Relaxed crystal structures

Ni6OsZn (Fm-3m), relaxed in r2SCAN:
{"group": "Fm-3m", "cell": {"a": 7.104}, "sites": [["Os", "4a", 0, 0, 0], ["Zn", "4b", 0.5, 0.5, 0.5], ["Ni", "24d", 0, 0.25, 0.25]]}

Ni9RuCu2 (P-3m1), relaxed in r2SCAN:
{"group": "P-3m1", "cell": {"a": 4.99, "c": 6.112}, "sites": [["Ru", "1a", 0, 0, 0], ["Cu", "2d", "1/3", "2/3", 0.3318], ["Ni", "3e", 0.5, 0, 0], ["Ni", "6i", 0.8324, 0.1676, 0.3362]]}

Ni15OsIr2Zn2 (R-3m), relaxed in r2SCAN:
{"group": "R-3m", "cell": {"a": 5.049, "c": 30.871}, "sites": [["Os", "3a", 0, 0, 0], ["Ir", "6c", 0, 0, 0.2006], ["Zn", "6c", 0, 0, 0.3996], ["Ni", "9e", 0.5, 0, 0], ["Ni", "18h", 0.5002, 0.4998, 0.2004], ["Ni", "18h", 0.5004, 0.4996, 0.3995]]}

Ni6IrCu (P-6m2), relaxed in r2SCAN:
{"group": "P-6m2", "cell": {"a": 5.019, "c": 4.107}, "sites": [["Ir", "1c", "1/3", "2/3", 0], ["Cu", "1f", "2/3", "1/3", 0.5], ["Ni", "3j", 0.8361, 0.1639, 0], ["Ni", "3k", 0.1647, 0.8353, 0.5]]}

Ni6RuZn (P-6m2), relaxed in r2SCAN:
{"group": "P-6m2", "cell": {"a": 5.03, "c": 4.111}, "sites": [["Ru", "1c", "1/3", "2/3", 0], ["Zn", "1f", "2/3", "1/3", 0.5], ["Ni", "3j", 0.8375, 0.1625, 0], ["Ni", "3k", 0.1641, 0.8359, 0.5]]}

Ni6RuZn (I41/amd), relaxed in r2SCAN:
{"group": "I4_1/amd", "origin": 1, "cell": {"a": 4.988, "c": 14.288}, "sites": [["Ru", "4a", 0, 0, 0], ["Zn", "4b", 0, 0, 0.5], ["Ni", "8e", 0, 0, 0.2513], ["Ni", "16f", 0.2472, 0.25, 0.125]]}

Ni6RuZn (I41/amd), relaxed in r2SCAN:
{"group": "I4_1/amd", "origin": 1, "cell": {"a": 5.031, "c": 28.481}, "sites": [["Ru", "8e", 0, 0, 0.1865], ["Zn", "8e", 0, 0, 0.3127], ["Ni", "8e", 0, 0, 0.062], ["Ni", "8e", 0, 0, 0.4386], ["Ni", "16f", 0.2511, 0.25, 0.125], ["Ni", "16g", 0.2494, 0.2494, 0]]}

Ni6RuZn (P4/mmm), relaxed in r2SCAN:
{"group": "P4/mmm", "cell": {"a": 3.577, "c": 7.056}, "sites": [["Ni", "1a", 0, 0, 0], ["Ni", "1b", 0, 0, 0.5], ["Ni", "4i", 0, 0.5, 0.2517], ["Ru", "1c", 0.5, 0.5, 0], ["Zn", "1d", 0.5, 0.5, 0.5]]}
